Relaxed structures from a DFT study of N on O's site in InGaZnO4 (P2/m)

They can include metastable forms and reference structures, such as a clean host or a free molecule. Learned potentials proposed many of the starting structures, and made any amorphous part.

A periodic cell (Ga24In24NO95Zn24, charge -1), relaxed in r2SCAN:
168
Lattice="-9.5138 3.2959 -8.5977 -2.0024 -9.8877 8.5977 -7.7605 6.5918 8.5977" pbc="T T T"
O -11.466 4.942 -5.438
O -8.61 3.287 -5.315
In -10.515 0.001 -4.299
In -7.637 1.65 -4.285
In -10.516 3.296 -4.306
O -6.644 -0.002 -3.295
O -12.418 3.299 -3.286
O -9.566 -1.646 -3.164
O -9.569 1.646 -3.171
Zn -12.46 0.01 -1.302
Zn -6.692 -0.002 -1.317
Ga -3.807 1.645 -1.26
Zn -12.449 3.322 -1.296
Zn -6.71 3.306 -1.292
Zn -12.391 6.591 -1.316
Ga -9.568 -1.647 -1.223
Ga -9.567 1.659 -1.224
Ga -9.601 4.996 -1.248
Ga -15.323 8.233 -1.218
O -10.483 -3.298 -1.03
O -10.482 0.002 -1.031
O -4.718 -0.002 -1.03
O -10.47 3.304 -1.025
O -7.716 -1.649 -0.924
O -7.716 1.64 -0.931
O -13.48 1.659 -0.931
O -13.487 4.962 -0.917
O -9.557 -4.948 0.92
O -9.554 -1.651 0.919
O -3.799 -1.646 0.927
O -9.55 1.635 0.918
O -3.798 1.647 0.92
O -15.332 4.937 0.929
O -15.334 8.242 0.922
O -12.555 -3.297 1.018
O -6.792 -3.297 1.028
O -12.555 0.004 1.022
O -6.792 -0.002 1.031
O -1.04 -0.001 1.031
O -12.559 3.296 1.027
O -6.777 3.284 1.021
O -9.52 4.878 1.086
Ga -7.705 -4.95 1.234
Ga -13.466 -1.648 1.222
Ga -7.704 -1.648 1.228
Ga -1.953 -1.647 1.225
Ga -7.704 1.648 1.23
Ga -13.467 1.653 1.233
Ga -13.482 4.944 1.237
O -12.622 6.589 1.16
Zn -10.586 -6.593 1.305
Zn -10.58 -3.299 1.3
Zn -4.814 -3.287 1.316
Zn -10.576 -0.001 1.301
Zn -4.815 0.002 1.299
Zn -10.579 3.283 1.308
Zn -16.338 6.589 1.314
O -7.714 -4.934 3.176
O -13.468 -1.646 3.157
O -7.71 -1.648 3.17
O -1.955 -1.648 3.173
O -13.47 1.644 3.176
O -7.709 1.648 3.171
O -13.489 4.904 3.19
O -7.652 4.945 3.192
O -10.622 6.592 3.234
O -13.492 8.273 3.189
O -10.614 -3.296 3.275
O -4.862 -3.289 3.297
O -10.61 0.006 3.276
O -4.86 -0.001 3.285
O -16.368 3.291 3.305
O -10.637 3.264 3.298
O -4.864 3.295 3.281
O -16.373 6.588 3.296
In -9.635 4.948 4.215
In -12.514 6.591 4.234
In -6.766 -6.588 4.32
In -9.643 -4.943 4.296
In -3.883 -4.941 4.31
In -12.519 -3.297 4.301
In -6.766 -3.293 4.31
In -15.395 -1.651 4.296
In -9.641 -1.647 4.292
In -3.881 -1.644 4.305
In -12.515 -0.002 4.291
In -6.762 0.003 4.299
In -15.391 1.642 4.315
In -9.64 1.647 4.306
In -3.882 1.648 4.289
In -12.519 3.29 4.324
In -6.755 3.296 4.311
In -15.394 4.939 4.312
O -8.669 -6.581 5.323
O -2.911 -6.604 5.301
O -14.435 -3.299 5.277
O -8.67 -3.291 5.318
O -2.903 -3.294 5.314
O -14.411 -0.009 5.319
O -8.662 -0.001 5.31
O -14.423 3.285 5.331
O -8.67 3.31 5.295
O -5.803 -8.25 5.404
O -11.561 -4.956 5.389
O -5.815 -4.931 5.436
O -11.559 -1.636 5.387
O -5.812 -1.645 5.425
O -17.31 1.647 5.446
O -11.569 1.635 5.436
O -5.812 1.645 5.425
O -11.559 4.954 5.406
Zn -2.949 -6.597 7.278
Zn -8.736 -3.291 7.31
Ga -11.603 -1.698 7.345
Zn -14.445 -0.03 7.306
Zn -8.711 -0.007 7.297
Zn -14.456 3.285 7.308
Zn -8.707 3.3 7.274
Ga -11.566 4.945 7.34
Zn -8.709 6.589 7.255
Ga -5.82 -4.937 7.374
Ga -5.817 -1.645 7.37
Ga -17.323 1.641 7.381
Ga -11.568 1.637 7.378
Ga -5.813 1.649 7.372
O -6.721 -6.596 7.553
O -6.737 -3.289 7.566
O -18.252 -0.003 7.56
O -12.469 -0.009 7.587
O -6.73 0 7.56
O -12.475 3.299 7.556
O -6.736 3.292 7.563
O -3.965 -8.246 7.671
O -9.743 -4.951 7.69
O -3.965 -4.942 7.668
N -12.51 -3.294 7.699
O -15.484 -1.666 7.691
O -9.744 -1.631 7.691
O -15.472 1.633 7.685
O -9.717 1.653 7.674
O -9.723 4.946 7.676
O -5.804 -4.942 9.513
O -5.801 -1.648 9.524
O -11.555 1.668 9.525
O -8.79 -3.294 9.626
O -14.56 -0.004 9.637
O -8.78 0.013 9.636
O -8.798 3.3 9.637
O -11.521 -1.585 9.698
Ga -3.955 -8.242 9.817
Ga -9.698 -4.952 9.836
Zn -12.57 -3.296 9.769
Ga -15.484 -1.652 9.834
Ga -9.698 -1.637 9.842
Ga -9.707 1.65 9.832
Zn -6.815 -6.597 9.902
Zn -6.825 -3.294 9.911
Zn -12.579 0.012 9.907
Zn -6.819 -0.003 9.921
O -9.651 -1.648 11.797
O -9.711 1.649 11.778
O -6.849 -3.295 11.893
O -12.639 0.036 11.9
In -11.638 -1.651 12.814
In -8.75 -3.298 12.923
In -8.756 -0.001 12.914
O -10.681 -3.297 13.879
O -7.799 -4.947 14.038
